Relaxed structures from a DFT study of an interstitial O2 molecule in amorphous InGaZnO4 of low density (5.24 g/cm³)

They can include metastable forms and reference structures, such as a clean host or a free molecule. Learned potentials proposed many of the starting structures, and made any amorphous part.

A periodic cell (Ga24In24O98Zn24, net moment 2 μB), relaxed in r2SCAN:
170
Lattice="13.4297 0 0 0 13.4297 0 0 0 13.4297" pbc="T T T"
In 11.514 0.279 0.03
In 7.84 5.217 0.028
Zn 4.329 5.964 0.083
O 4.171 2.151 0.157
O 8.929 9.752 0.216
O 5.448 10.101 0.243
O 7.022 1.836 0.368
O 12.495 2.411 0.755
O 11.432 7.916 0.782
O 9.975 1.565 0.965
Ga 9.631 11.254 1.128
O 1.961 0.074 1.267
O 1.835 2.993 1.448
O 8.592 6.488 1.443
O 3.534 5.253 1.644
In 9.594 8.238 1.611
Ga 4.814 10.912 1.689
O 5.084 12.825 1.659
O 8.043 3.881 1.762
In 13.283 8.097 1.783
O 12.474 13.158 1.767
In 0.514 1.32 2.063
Ga 6.775 2.622 2.068
Ga 3.561 3.435 2.078
O 3.132 10.691 2.246
O 8.586 12.253 2.226
In 11.124 2.839 2.325
O 10.719 10.425 2.361
Zn 9.312 0.534 2.479
O 1.737 7.725 2.544
Zn 2.905 12.609 2.601
O 5.163 2.919 2.838
Zn 12.418 11.524 2.837
Zn 8.885 5.18 2.909
O 6.232 10.702 2.864
O 7.553 1.26 3.046
O 10.797 4.716 3.013
O 0.056 9.857 3.01
In 6.652 12.779 3.051
In 2.416 5.95 3.309
Zn 2.092 9.491 3.301
O 12.102 7.307 3.418
O 8.751 8.532 3.479
O 12.732 2.266 3.634
O 0.451 4.963 3.653
O 1.729 1.523 3.891
O 10.161 1.508 3.925
O 2.961 3.908 3.888
Ga 12.129 5.55 3.987
Zn 9.699 10.235 3.979
Ga 1.168 3.286 4.229
Ga 6.656 9.767 4.339
O 6.246 8.011 4.549
O 3.122 12.58 4.46
O 12.165 12.624 4.526
O 8.055 5.533 4.628
Ga 11.8 0.985 4.69
Ga 7.986 7.35 4.707
Zn 4.646 3.227 4.843
In 12.705 8.717 4.802
Zn 8.203 1.323 4.923
O 3.415 6.54 5.016
O 2.948 9.352 5.15
O 8.141 10.664 5.121
O 6.679 13.165 5.091
Ga 2.654 0.713 5.273
Zn 4.505 8.133 5.407
O 11.037 9.843 5.384
O 6.709 2.565 5.539
Zn 3.667 11.149 5.544
O 5.512 10.475 5.687
O 4.217 1.544 5.752
O 11.868 5.551 5.826
O 0.368 10.208 5.863
O 1.027 3.614 6.03
O 0.586 7.534 6.012
Ga 6.856 11.656 6.243
In 7.53 4.285 6.254
O 8.711 7.918 6.285
In 12.219 11.507 6.28
Ga 5.852 1.028 6.455
O 11.851 1.427 6.49
Ga 1.643 9.035 6.462
O 4.793 4.391 6.571
O 1.549 0.701 6.731
O 8.617 0.747 6.693
In 0.361 5.518 6.685
Ga 3.611 5.802 6.665
In 9.491 9.831 6.882
O 9.404 3.711 6.973
Zn 10.052 1.931 7.189
In 0.209 2.252 7.327
Zn 10.967 4.674 7.319
O 4.581 7.361 7.324
O 3.097 11.61 7.422
O 10.425 11.666 7.376
O 5.881 12.766 7.416
O 7.198 5.637 7.795
O 2.161 5.697 7.79
O 7.848 10.941 7.79
O 12.714 4.083 8.11
In 8.908 6.902 8.064
O 13.076 11.977 8.096
O 5.813 1.804 8.218
Zn 4.921 3.473 8.238
O 2.104 8.902 8.208
In 8.912 12.818 8.206
Ga 4.679 11.704 8.293
In 1.538 12.731 8.278
Ga 5.999 6.91 8.36
O 10.096 8.635 8.507
Zn 12.023 0.002 8.592
Zn 1.392 7.217 8.844
O 5.295 10.063 8.833
O 10.37 0.824 8.923
O 0.174 1.136 9.075
O 13.031 6.692 9.092
O 7.396 7.99 9.067
O 10.244 5.741 9.161
In 3.784 8.733 9.414
In 7.252 10.032 9.631
Ga 5.92 0.695 9.678
In 11.361 7.705 9.737
O 4.614 12.741 9.825
O 7.541 13.207 9.759
O 4.506 4.054 9.94
O 5.159 7.004 10.029
In 12.655 4.845 10.053
Zn 3.657 5.689 10.439
O 2.488 7.266 10.442
O 1.783 12.603 10.361
Zn 10.57 1.692 10.594
O 11.053 3.592 10.781
O 8.799 11.024 10.774
Zn 0.646 0.762 10.902
Zn 6.945 7.231 10.978
Ga 3.376 12.03 11.048
Ga 9.836 5.064 11.098
O 3.588 10.144 11.134
O 5.781 1.521 11.307
O 11.48 8.967 11.407
Ga 8.33 12.768 11.391
O 11.413 6.218 11.465
O 6.483 9.108 11.503
O 8.428 6.219 11.571
O 12.194 1.034 11.658
O 9.233 0.911 11.81
O 0.163 4.255 11.776
In 4.94 3.352 11.892
Zn 10.205 10.283 11.913
O 1.7 1.719 12.166
O 3.253 4.809 12.201
Zn 12.292 2.958 12.348
Zn 2.04 7.578 12.297
Ga 4.718 9.209 12.289
O 9.063 3.818 12.459
Ga 12.044 7.598 12.544
O 0.066 11.382 12.626
O 3.809 12.871 12.603
O 7.13 12.318 12.682
In 1.728 3.682 12.937
O 5.897 4.983 12.856
O 3.855 7.734 12.894
Zn 7.224 10.37 12.944
Ga 8.705 2.137 13.113
O 0.375 7.635 13.119
O 10.427 11.949 13.05
In 5.677 0.339 13.153
O 0.93 10.796 13.231
Ga 2.827 0.855 13.308

A periodic cell (Ga24In24O98Zn24, net moment 2 μB), relaxed in HSE06:
170
Lattice="13.4297 0 0 0 13.4297 0 0 0 13.4297" pbc="T T T"
In 11.531 0.274 0.047
In 7.813 5.193 0.012
O 4.211 2.095 0.08
Zn 4.319 5.957 0.1
O 8.921 9.77 0.231
O 5.464 10.068 0.255
O 7.04 1.802 0.384
O 12.527 2.433 0.778
O 11.406 7.93 0.797
O 10.005 1.59 0.947
Ga 9.633 11.266 1.14
O 1.988 0.097 1.28
O 1.882 2.995 1.422
O 8.572 6.47 1.406
In 9.542 8.219 1.567
O 3.542 5.296 1.693
Ga 4.841 10.903 1.688
O 5.1 12.811 1.657
O 7.992 3.892 1.754
In 13.257 8.109 1.794
O 12.514 13.176 1.762
In 0.543 1.335 2.065
Ga 6.749 2.619 2.06
Ga 3.539 3.494 2.137
O 8.563 12.308 2.159
In 11.16 2.835 2.335
O 3.164 10.684 2.253
O 10.713 10.484 2.39
Zn 9.288 0.584 2.452
O 1.706 7.727 2.542
Zn 2.936 12.601 2.595
O 5.14 2.928 2.831
Zn 12.413 11.544 2.849
Zn 8.878 5.17 2.886
O 6.25 10.707 2.87
O 10.798 4.703 3.013
O 0.045 9.855 3.017
In 6.665 12.782 3.038
O 7.534 1.277 3.058
In 2.384 5.974 3.325
Zn 2.089 9.494 3.286
O 12.122 7.302 3.433
O 8.791 8.486 3.463
O 12.747 2.259 3.641
O 0.441 4.958 3.651
O 1.732 1.547 3.9
O 10.182 1.507 3.906
O 2.94 3.935 3.917
Ga 12.121 5.547 3.991
Zn 9.714 10.176 3.994
Ga 1.153 3.295 4.251
Ga 6.642 9.777 4.35
O 6.261 8.02 4.548
O 3.07 12.574 4.468
O 8.068 5.535 4.624
O 12.175 12.628 4.553
Ga 11.805 0.986 4.695
Ga 7.997 7.35 4.711
In 12.71 8.711 4.808
Zn 8.193 1.315 4.927
Zn 4.636 3.238 4.863
O 3.392 6.542 5.018
O 8.143 10.639 5.124
O 6.694 13.158 5.08
O 2.942 9.346 5.151
Ga 2.647 0.717 5.272
Zn 4.503 8.116 5.394
O 11.044 9.819 5.407
Zn 3.651 11.149 5.545
O 6.724 2.575 5.573
O 4.231 1.525 5.712
O 5.509 10.492 5.683
O 11.873 5.543 5.829
O 0.359 10.187 5.876
O 1.003 3.623 6.044
O 0.574 7.529 6.024
In 7.584 4.284 6.247
Ga 6.867 11.656 6.235
O 8.728 7.912 6.287
In 12.219 11.488 6.282
Ga 5.846 1.025 6.448
O 11.871 1.445 6.489
Ga 1.642 9.021 6.462
O 4.735 4.378 6.589
O 8.665 0.716 6.672
In 0.352 5.519 6.693
Ga 3.588 5.805 6.667
O 1.589 0.745 6.764
In 9.497 9.821 6.895
O 9.426 3.705 6.989
Zn 10.066 1.921 7.197
In 0.212 2.263 7.343
Zn 10.98 4.684 7.34
O 4.587 7.345 7.301
O 3.104 11.622 7.428
O 10.441 11.639 7.398
O 5.886 12.763 7.397
O 7.203 5.645 7.764
O 2.138 5.714 7.788
O 7.856 10.941 7.787
O 12.725 4.1 8.138
In 8.899 6.911 8.069
O 13.098 11.997 8.066
O 5.785 1.79 8.208
Zn 4.884 3.454 8.246
O 2.121 8.89 8.202
In 8.932 12.809 8.192
Ga 5.994 6.902 8.34
Ga 4.689 11.706 8.284
In 1.55 12.74 8.266
O 10.089 8.626 8.517
Zn 12.037 0.006 8.588
O 5.29 10.065 8.835
O 10.376 0.81 8.93
Zn 1.383 7.224 8.863
O 0.167 1.149 9.077
O 7.383 7.989 9.055
O 10.231 5.758 9.163
O 13.022 6.707 9.156
In 3.782 8.737 9.423
In 7.243 10.025 9.618
Ga 5.929 0.694 9.666
O 7.555 13.217 9.722
In 11.343 7.704 9.753
O 4.63 12.736 9.818
O 4.477 4.045 9.949
O 5.149 7.003 10.001
In 12.643 4.854 10.077
O 1.799 12.608 10.337
Zn 3.656 5.694 10.465
O 2.489 7.281 10.454
Zn 10.566 1.685 10.604
O 11.043 3.6 10.79
O 8.769 11.021 10.781
Zn 0.649 0.761 10.896
Zn 6.936 7.235 10.963
Ga 3.385 12.026 11.033
Ga 9.825 5.064 11.108
O 3.601 10.14 11.132
O 5.823 1.53 11.284
O 11.454 8.963 11.412
Ga 8.297 12.778 11.364
O 11.389 6.223 11.485
O 6.473 9.107 11.488
O 8.399 6.195 11.561
O 12.188 1.04 11.683
O 9.219 0.898 11.806
O 0.163 4.248 11.778
In 4.939 3.34 11.875
Zn 10.207 10.315 11.912
O 1.695 1.705 12.172
O 3.248 4.798 12.221
Zn 2.023 7.606 12.306
Ga 4.718 9.203 12.297
Zn 12.288 2.961 12.365
O 9.042 3.809 12.454
Ga 12.022 7.609 12.559
O 0.098 11.282 12.602
O 7.092 12.321 12.637
O 3.81 12.855 12.589
In 1.73 3.66 12.915
O 5.878 4.965 12.851
O 3.847 7.733 12.893
Zn 7.222 10.38 12.918
In 5.67 0.35 13.132
Ga 8.705 2.126 13.107
O 0.349 7.664 13.132
O 10.463 11.945 13.075
O 1.03 10.788 13.157
Ga 2.837 0.842 13.296

A periodic cell (Ga24In24O98Zn24, charge -1, net moment 1 μB), relaxed in r2SCAN:
170
Lattice="13.4297 0 0 0 13.4297 0 0 0 13.4297" pbc="T T T"
In 7.543 5.154 0.052
O 4.16 1.917 0.245
O 8.809 9.888 0.404
O 6.979 1.668 0.499
O 12.759 2.368 0.581
O 10.072 1.659 0.918
O 11.224 8.004 0.877
Ga 9.784 11.281 1.134
O 1.878 2.91 1.403
O 2.021 13.359 1.351
O 8.305 6.422 1.485
In 9.264 8.183 1.479
Ga 4.998 10.624 1.546
O 5.167 12.564 1.564
O 7.94 3.766 1.715
O 3.502 5.261 1.655
In 13.153 8.281 1.809
O 12.474 13.268 1.809
In 0.612 1.252 2.108
In 11.347 2.916 2.114
Ga 3.522 3.46 2.092
O 8.716 12.421 2.073
Ga 6.701 2.505 2.171
O 3.372 10.513 2.295
Zn 9.39 0.683 2.524
O 10.843 10.594 2.464
O 1.6 7.766 2.581
Zn 3.126 12.441 2.556
O 10.893 4.822 2.71
O 6.449 10.456 2.692
Zn 8.944 5.045 2.759
O 5.092 2.9 2.913
In 6.808 12.604 2.877
Zn 12.43 11.699 2.966
O 0.127 10.006 3.119
O 7.567 1.21 3.162
In 2.395 6.015 3.287
Zn 2.163 9.45 3.313
O 12.113 7.466 3.472
O 8.701 8.436 3.485
O 12.852 2.432 3.567
O 0.466 5.039 3.563
O 10.342 1.733 3.762
Ga 12.158 5.661 3.784
O 2.865 3.939 3.856
Zn 9.782 10.092 3.935
O 1.7 1.524 3.952
Ga 1.092 3.326 4.228
Ga 6.788 9.569 4.238
O 2.979 12.466 4.446
O 8.16 5.34 4.521
Ga 11.858 1.195 4.657
Ga 8.036 7.152 4.706
O 6.301 7.846 4.659
O 12.209 12.811 4.694
In 12.8 8.893 4.84
Zn 4.381 3.211 4.891
O 6.629 12.896 4.9
Zn 7.996 0.939 5.069
O 3.349 6.589 5.06
O 8.218 10.499 5.095
O 2.939 9.314 5.211
Ga 2.507 0.589 5.286
O 11.085 9.884 5.402
Zn 3.807 11.091 5.415
Zn 4.557 8.096 5.541
O 11.853 5.462 5.588
O 5.577 10.306 5.559
O 4.074 1.459 5.684
O 6.672 2.285 5.756
O 1.028 3.678 6.037
In 7.692 4.012 6.071
O 0.511 7.682 6.103
Ga 6.891 11.557 6.149
O 0.413 10.454 6.195
O 8.885 7.663 6.254
O 11.886 1.95 6.358
In 12.09 11.652 6.44
O 8.943 0.225 6.538
Ga 5.569 0.994 6.589
Zn 11.197 4.001 6.601
O 4.412 4.31 6.562
In 0.232 5.596 6.639
Ga 1.663 9.126 6.557
Ga 3.365 5.812 6.708
O 1.492 0.612 6.839
In 9.461 9.667 6.806
O 9.447 3.452 6.942
Zn 10.054 1.635 7.204
O 3.239 11.476 7.309
O 5.854 12.715 7.288
In 0.31 2.32 7.435
O 7.096 5.334 7.507
O 4.455 7.196 7.559
O 10.48 11.274 7.631
O 7.801 10.873 7.697
O 1.918 5.849 7.848
O 12.64 4.217 8.012
In 8.654 6.651 8.048
In 1.486 12.247 7.982
O 5.36 1.751 8.309
Zn 4.668 3.48 8.254
O 2.063 8.974 8.325
Ga 4.777 11.598 8.285
O 12.927 12.319 8.255
In 9.06 12.575 8.407
Ga 5.74 6.184 8.453
O 9.394 8.661 8.706
O 5.315 9.926 8.751
O 10.393 0.796 8.94
Zn 1.089 7.398 8.919
O 12.684 6.992 9.149
O 6.966 7.424 9.086
O 2.49 3.43 9.313
In 7.344 9.598 9.282
O 0.104 1.624 9.377
O 9.982 5.901 9.417
In 3.822 8.582 9.408
Zn 12.164 0.114 9.466
O 4.816 4.967 9.495
O 7.518 0.061 9.625
Ga 5.81 0.689 9.726
In 10.892 7.826 9.85
In 12.256 5.056 9.894
O 4.748 12.563 9.855
O 1.962 12.548 10.033
O 3.045 2.475 10.072
Zn 3.01 5.315 10.267
Zn 1.633 0.961 10.372
O 2.301 7.113 10.439
O 9.285 11.677 10.441
Zn 10.114 1.848 10.527
O 10.816 3.638 10.611
Zn 12.698 2.477 11.044
O 5.069 7.825 10.995
Ga 3.401 11.879 10.981
Zn 6.961 7.408 11.133
O 3.403 10.042 11.121
O 7.651 9.259 11.235
O 5.632 1.567 11.321
O 0.132 4.136 11.322
Ga 9.682 5.093 11.264
Ga 8.235 12.945 11.262
O 11.878 0.801 11.374
O 11.291 9.075 11.437
O 11.245 6.261 11.613
Zn 10.333 10.692 11.668
O 8.994 1.074 11.85
O 8.26 6.224 11.779
In 4.647 3.223 12.059
O 2.958 4.526 12.127
O 1.552 1.529 12.205
Zn 1.722 7.546 12.217
Ga 4.346 8.91 12.303
O 8.907 3.85 12.525
O 7.043 12.284 12.469
O 3.734 12.813 12.509
Ga 11.8 7.71 12.617
Zn 7.245 10.357 12.728
O 5.594 4.858 12.918
In 1.192 3.488 12.972
In 5.627 0.256 13.127
O 10.659 11.978 13.116
O 3.324 7.718 13.236
O 0.137 7.798 13.155
Ga 2.752 0.729 13.337
Ga 8.632 2.198 13.267
In 11.629 0.425 13.396
Zn 3.988 5.916 13.366
O 5.47 9.822 13.422

A periodic cell (Ga24In24O98Zn24, charge -1, net moment 1 μB), relaxed in HSE06:
170
Lattice="13.4297 0 0 0 13.4297 0 0 0 13.4297" pbc="T T T"
In 11.648 0.416 0.008
In 7.618 5.167 0.072
Zn 4.052 5.945 0.091
O 4.182 1.861 0.264
O 8.798 9.873 0.412
O 6.948 1.725 0.464
O 12.743 2.306 0.628
O 10.057 1.65 0.908
O 11.209 8.021 0.872
Ga 9.783 11.266 1.121
O 1.897 2.945 1.372
O 2.037 13.371 1.362
O 8.351 6.425 1.493
In 9.269 8.193 1.502
Ga 4.981 10.585 1.537
O 5.184 12.522 1.543
O 7.927 3.777 1.735
O 3.494 5.279 1.74
In 13.123 8.28 1.82
O 12.516 13.236 1.817
O 8.707 12.423 2.021
In 0.622 1.26 2.094
In 11.353 2.878 2.132
Ga 6.688 2.513 2.169
Ga 3.487 3.482 2.174
O 3.356 10.508 2.285
Zn 9.36 0.691 2.508
O 1.576 7.756 2.548
O 10.812 10.596 2.477
Zn 3.135 12.435 2.564
O 10.898 4.776 2.721
O 6.429 10.416 2.683
Zn 8.951 5.037 2.784
In 6.82 12.559 2.838
O 5.083 2.924 2.918
Zn 12.414 11.688 2.982
O 7.534 1.19 3.129
O 0.094 9.976 3.125
In 2.344 6.033 3.325
Zn 2.138 9.44 3.297
O 12.096 7.44 3.465
O 8.708 8.421 3.494
O 12.861 2.399 3.585
O 0.453 5.026 3.582
O 10.361 1.695 3.749
Ga 12.141 5.639 3.793
O 1.732 1.538 3.928
O 2.844 3.957 3.908
Zn 9.769 10.077 3.955
Ga 1.074 3.311 4.248
Ga 6.774 9.565 4.244
O 8.172 5.348 4.541
O 3.037 12.509 4.455
Ga 11.863 1.177 4.678
Ga 8.041 7.157 4.731
O 6.309 7.845 4.667
O 12.189 12.792 4.723
In 12.753 8.874 4.837
O 6.664 12.834 4.837
Zn 4.399 3.254 4.921
O 3.344 6.631 5.035
Zn 7.935 0.916 5.057
O 8.199 10.47 5.111
O 2.9 9.331 5.202
Ga 2.517 0.615 5.289
O 11.063 9.868 5.422
Zn 3.769 11.094 5.444
Zn 4.552 8.134 5.529
O 11.842 5.435 5.593
O 5.554 10.298 5.56
O 6.662 2.308 5.73
O 4.046 1.522 5.759
O 0.99 3.651 6.045
In 7.711 4.009 6.078
O 0.48 7.657 6.056
Ga 6.87 11.554 6.133
O 0.363 10.413 6.174
O 8.893 7.684 6.271
O 11.893 1.929 6.381
O 4.493 4.412 6.547
Ga 1.615 9.095 6.53
In 12.089 11.633 6.456
O 8.884 0.243 6.555
Zn 11.222 3.965 6.63
In 0.217 5.574 6.623
Ga 5.558 1.083 6.651
Ga 3.371 5.856 6.678
O 1.453 0.576 6.81
In 9.449 9.681 6.82
O 9.453 3.44 6.936
Zn 10.044 1.619 7.198
O 5.824 12.755 7.232
O 3.219 11.482 7.343
In 0.345 2.309 7.477
O 7.151 5.379 7.463
O 4.456 7.244 7.531
O 10.448 11.305 7.61
O 7.777 10.884 7.697
O 1.908 5.863 7.767
O 12.661 4.219 8.038
In 1.476 12.264 8.009
In 8.674 6.682 8.057
O 5.461 1.858 8.338
Zn 4.514 3.518 8.253
Ga 5.759 6.199 8.346
O 2.036 8.947 8.288
Ga 4.778 11.656 8.273
O 12.921 12.287 8.273
In 9.024 12.586 8.398
O 2.604 2.867 8.669
O 9.413 8.68 8.727
O 5.308 9.982 8.758
Zn 1.144 7.318 8.927
O 10.35 0.786 8.952
O 6.956 7.451 9.04
O 12.716 6.97 9.191
In 3.799 8.664 9.344
In 7.338 9.607 9.265
O 0.017 1.616 9.402
O 9.987 5.923 9.417
Zn 12.12 0.111 9.453
O 4.87 5.026 9.46
O 7.468 0.014 9.628
Ga 5.802 0.748 9.736
O 2.908 2.254 9.781
In 10.931 7.819 9.832
O 4.696 12.644 9.819
In 12.3 5.043 9.921
O 1.918 12.499 10.069
Zn 1.517 0.909 10.415
O 9.267 11.665 10.444
Zn 10.107 1.857 10.532
O 2.306 7.237 10.485
O 10.83 3.654 10.612
Zn 3.613 5.828 10.674
O 4.956 7.638 10.947
Ga 3.408 11.89 10.968
Zn 12.661 2.474 11.122
Zn 6.932 7.353 11.068
O 3.487 10.046 11.093
O 7.418 9.242 11.22
O 5.636 1.582 11.348
Ga 9.699 5.109 11.254
Ga 8.217 12.938 11.253
O 11.844 0.791 11.414
O 0.118 4.121 11.397
O 11.296 9.086 11.407
O 11.248 6.282 11.616
Zn 10.431 10.759 11.628
O 8.94 1.088 11.819
O 8.249 6.204 11.755
O 3.118 4.521 12.127
O 1.576 1.53 12.229
In 4.787 3.218 12.216
Zn 1.7 7.658 12.254
Ga 4.381 8.869 12.255
O 8.934 3.854 12.531
O 7.047 12.278 12.477
O 3.747 12.791 12.506
Ga 11.786 7.742 12.613
Zn 7.24 10.347 12.748
In 1.337 3.509 12.909
O 5.654 4.917 12.983
In 5.638 0.233 13.137
O 10.697 11.965 13.131
O 3.351 7.707 13.218
O 0.111 7.872 13.168
Ga 2.768 0.701 13.336
Ga 8.631 2.197 13.254
O 5.461 9.765 13.422

A periodic cell (Ga24In24O98Zn24, charge -2), relaxed in r2SCAN:
170
Lattice="13.4297 0 0 0 13.4297 0 0 0 13.4297" pbc="T T T"
In 7.487 5.125 0.05
O 4.109 1.977 0.173
O 8.799 9.885 0.394
O 6.99 1.635 0.534
O 12.73 2.35 0.619
O 10.052 1.654 0.932
O 11.224 8.017 0.864
Ga 9.786 11.267 1.126
O 2.023 13.391 1.344
O 1.852 2.939 1.436
O 8.298 6.413 1.448
In 9.256 8.172 1.456
Ga 4.981 10.638 1.541
O 5.154 12.579 1.56
O 7.879 3.795 1.75
O 3.519 5.27 1.659
In 13.157 8.26 1.797
O 12.469 13.25 1.814
In 0.593 1.256 2.109
In 11.328 2.905 2.137
Ga 3.525 3.464 2.078
O 8.716 12.412 2.054
Ga 6.694 2.492 2.189
O 3.351 10.53 2.284
Zn 9.393 0.667 2.532
O 10.834 10.586 2.467
Zn 3.13 12.467 2.545
O 1.603 7.764 2.584
O 10.875 4.812 2.73
O 6.431 10.455 2.687
Zn 8.922 5.06 2.757
O 5.068 2.856 2.909
In 6.811 12.607 2.853
Zn 12.426 11.683 2.967
O 0.119 9.99 3.094
O 7.579 1.204 3.167
In 2.4 6.013 3.289
Zn 2.155 9.458 3.312
O 0.463 5.032 3.546
O 12.111 7.446 3.46
O 8.706 8.416 3.464
O 12.847 2.43 3.589
O 10.347 1.705 3.781
Ga 12.156 5.645 3.793
O 1.705 1.527 3.945
O 2.871 3.946 3.856
Zn 9.772 10.064 3.93
Ga 1.096 3.329 4.224
Ga 6.764 9.58 4.241
O 2.997 12.476 4.441
O 8.159 5.347 4.53
Ga 11.869 1.186 4.681
Ga 8.03 7.159 4.706
O 6.294 7.852 4.653
O 12.224 12.801 4.702
In 12.79 8.873 4.827
Zn 4.383 3.226 4.898
O 6.667 12.871 4.874
Zn 8.005 0.928 5.073
O 3.345 6.599 5.061
O 8.209 10.481 5.09
O 2.935 9.321 5.214
Ga 2.523 0.601 5.276
O 11.077 9.872 5.394
Zn 3.791 11.099 5.439
O 11.859 5.447 5.598
Zn 4.557 8.099 5.563
O 5.565 10.31 5.57
O 4.076 1.475 5.704
O 6.678 2.287 5.713
O 1.035 3.687 6.034
In 7.679 4.011 6.084
O 0.507 7.652 6.098
O 0.385 10.391 6.118
Ga 6.888 11.562 6.148
O 8.888 7.688 6.241
O 11.908 1.94 6.381
In 12.12 11.628 6.439
Ga 1.65 9.106 6.55
O 8.945 0.237 6.557
Ga 5.581 1.047 6.62
Zn 11.202 3.984 6.611
O 4.438 4.319 6.563
In 0.23 5.589 6.668
Ga 3.378 5.807 6.703
O 1.499 0.632 6.821
In 9.461 9.684 6.806
O 9.448 3.438 6.928
Zn 10.07 1.634 7.234
O 3.234 11.498 7.335
O 5.842 12.735 7.259
In 0.345 2.342 7.46
O 7.103 5.38 7.467
O 4.462 7.2 7.554
O 10.491 11.289 7.621
O 7.801 10.887 7.696
O 1.934 5.834 7.856
O 12.644 4.192 8.032
In 8.638 6.689 8.036
In 1.531 12.347 8.049
O 5.435 1.821 8.306
Zn 4.409 3.441 8.296
O 2.054 8.956 8.316
Ga 4.79 11.63 8.292
O 12.967 12.255 8.263
In 9.073 12.582 8.416
Ga 5.735 6.15 8.458
O 9.4 8.687 8.708
O 5.311 9.95 8.755
Zn 1.079 7.386 8.931
O 10.442 0.776 8.954
O 6.944 7.441 9.075
O 12.685 6.93 9.169
O 2.636 3.424 9.277
In 7.342 9.607 9.286
O 0.219 1.545 9.37
O 9.951 5.93 9.399
In 3.826 8.571 9.394
Zn 12.218 0.091 9.454
O 4.83 4.985 9.528
O 7.523 0.066 9.614
Ga 5.826 0.753 9.731
In 10.895 7.802 9.842
In 12.222 4.985 9.936
O 4.768 12.606 9.855
O 1.994 12.639 10.073
O 3.316 2.444 10.208
Zn 2.917 5.24 10.182
Zn 1.895 1.119 10.338
O 2.309 7.096 10.423
O 9.263 11.662 10.444
Zn 10.206 1.836 10.563
O 10.698 3.67 10.567
O 5.062 7.867 10.995
Ga 3.421 11.907 10.981
Zn 12.967 2.298 11.12
Zn 6.937 7.407 11.118
O 3.396 10.073 11.11
O 7.653 9.254 11.238
Ga 9.621 5.081 11.25
Ga 8.218 12.949 11.255
O 11.893 0.771 11.375
O 5.742 1.587 11.351
O 0.069 4.085 11.37
O 11.299 9.062 11.427
O 11.205 6.248 11.615
Zn 10.322 10.674 11.66
O 8.204 6.193 11.767
O 9.042 1.039 11.861
In 4.582 3.248 11.911
O 2.889 4.614 12.144
O 1.431 1.552 12.224
Zn 1.729 7.481 12.204
Ga 4.319 8.933 12.299
O 7.024 12.296 12.466
O 3.716 12.861 12.503
O 8.876 3.837 12.559
Ga 11.796 7.686 12.607
Zn 7.231 10.369 12.716
O 5.551 4.834 12.878
In 1.22 3.552 13.006
In 5.606 0.297 13.115
O 0.136 7.731 13.148
O 10.674 11.955 13.114
O 3.314 7.734 13.239
Ga 2.706 0.774 13.31
Ga 8.618 2.169 13.251
Zn 3.975 5.918 13.347
In 11.609 0.421 13.408
O 5.452 9.845 13.414
